Relaxed crystal structures

Hf2CI2 (P-3m1), relaxed in r2SCAN:
{"group": "P-3m1", "cell": {"a": 3.601, "c": 10.303}, "sites": [["C", "1a", 0, 0, 0], ["Hf", "2d", "1/3", "2/3", 0.1079], ["I", "2d", "2/3", "1/3", 0.3128]]}

Hf3C2Cl2 (R-3m), relaxed in r2SCAN:
{"group": "R-3m", "cell": {"a": 3.368, "c": 35.687}, "sites": [["Hf", "3a", 0, 0, 0], ["Hf", "6c", 0, 0, 0.2643], ["C", "6c", 0, 0, 0.3721], ["Cl", "6c", 0, 0, 0.1196]]}

Hf5C4Cl2 (P-3m1), relaxed in r2SCAN:
{"group": "P-3m1", "cell": {"a": 3.334, "c": 17.278}, "sites": [["Hf", "1a", 0, 0, 0], ["C", "2d", "1/3", "2/3", 0.0771], ["Hf", "2d", "2/3", "1/3", 0.1503], ["C", "2c", 0, 0, 0.2345], ["Hf", "2d", "1/3", "2/3", 0.2978], ["Cl", "2d", "2/3", "1/3", 0.4028]]}

Hf4C3Cl2 (P-3m1), relaxed in r2SCAN:
{"group": "P-3m1", "cell": {"a": 3.352, "c": 14.593}, "sites": [["C", "1a", 0, 0, 0], ["Hf", "2d", "1/3", "2/3", 0.0861], ["C", "2d", "2/3", "1/3", 0.1866], ["Hf", "2c", 0, 0, 0.2596], ["Cl", "2d", "1/3", "2/3", 0.3839]]}

Hf7C5Cl4 (P-3m1), relaxed in r2SCAN:
{"group": "P-3m1", "cell": {"a": 3.35, "c": 26.532}, "sites": [["Hf", "1a", 0, 0, 0], ["C", "2d", "1/3", "2/3", 0.0501], ["Hf", "2d", "2/3", "1/3", 0.0977], ["C", "2c", 0, 0, 0.1524], ["Hf", "2d", "1/3", "2/3", 0.1935], ["Cl", "2d", "2/3", "1/3", 0.2615], ["Cl", "2d", "1/3", "2/3", 0.3881], ["Hf", "2d", "2/3", "1/3", 0.4557], ["C", "1b", 0, 0, 0.5]]}

Hf7C5Cl4 (P-3m1), relaxed in PBEsol:
{"group": "P-3m1", "cell": {"a": 3.324, "c": 26.734}, "sites": [["Hf", "1a", 0, 0, 0], ["C", "2d", "1/3", "2/3", 0.0492], ["Hf", "2d", "2/3", "1/3", 0.0962], ["C", "2c", 0, 0, 0.1495], ["Hf", "2d", "1/3", "2/3", 0.1906], ["Cl", "2d", "2/3", "1/3", 0.2575], ["Cl", "2d", "1/3", "2/3", 0.3895], ["Hf", "2d", "2/3", "1/3", 0.456], ["C", "1b", 0, 0, 0.5]]}

Hf4C3F2 (P-3m1), relaxed in r2SCAN:
{"group": "P-3m1", "cell": {"a": 3.295, "c": 12.699}, "sites": [["C", "1a", 0, 0, 0], ["Hf", "2d", "1/3", "2/3", 0.0997], ["C", "2d", "2/3", "1/3", 0.2167], ["Hf", "2c", 0, 0, 0.3013], ["F", "2d", "1/3", "2/3", 0.4051]]}

Hf11C8Cl6 (P3m1), relaxed in r2SCAN:
{"group": "P3m1", "cell": {"a": 3.352, "c": 41.127}, "sites": [["Hf", "1a", 0, 0, 0], ["C", "1b", "1/3", "2/3", 0.0323], ["Hf", "1c", "2/3", "1/3", 0.0628], ["C", "1a", 0, 0, 0.0983], ["Hf", "1b", "1/3", "2/3", 0.1246], ["Cl", "1c", "2/3", "1/3", 0.1686], ["Cl", "1b", "1/3", "2/3", 0.2503], ["Hf", "1c", "2/3", "1/3", 0.294], ["C", "1a", 0, 0, 0.3225], ["Hf", "1b", "1/3", "2/3", 0.351], ["Cl", "1c", "2/3", "1/3", 0.3947], ["Cl", "1b", "1/3", "2/3", 0.4763], ["Hf", "1c", "2/3", "1/3", 0.5203], ["C", "1a", 0, 0, 0.5463], ["Hf", "1b", "1/3", "2/3", 0.5819], ["C", "1c", "2/3", "1/3", 0.6125], ["Hf", "1a", 0, 0, 0.643], ["C", "1b", "1/3", "2/3", 0.6787], ["Hf", "1c", "2/3", "1/3", 0.7046], ["Cl", "1a", 0, 0, 0.7487], ["Cl", "1b", "1/3", "2/3", 0.8314], ["Hf", "1c", "2/3", "1/3", 0.8754], ["C", "1a", 0, 0, 0.9017], ["Hf", "1b", "1/3", "2/3", 0.9372], ["C", "1c", "2/3", "1/3", 0.9677]]}

Hf7C5Cl4 (P3m1), relaxed in r2SCAN:
{"group": "P3m1", "cell": {"a": 3.357, "c": 26.5}, "sites": [["Hf", "1a", 0, 0, 0], ["C", "1b", "1/3", "2/3", 0.0512], ["Hf", "1c", "2/3", "1/3", 0.0962], ["C", "1a", 0, 0, 0.1527], ["Hf", "1b", "1/3", "2/3", 0.1924], ["Cl", "1c", "2/3", "1/3", 0.2608], ["Cl", "1a", 0, 0, 0.3883], ["Hf", "1b", "1/3", "2/3", 0.456], ["C", "1c", "2/3", "1/3", 0.5003], ["Hf", "1a", 0, 0, 0.5445], ["Cl", "1b", "1/3", "2/3", 0.6122], ["Cl", "1c", "2/3", "1/3", 0.7392], ["Hf", "1b", "1/3", "2/3", 0.8076], ["C", "1a", 0, 0, 0.8473], ["Hf", "1c", "2/3", "1/3", 0.9038], ["C", "1b", "1/3", "2/3", 0.9488]]}
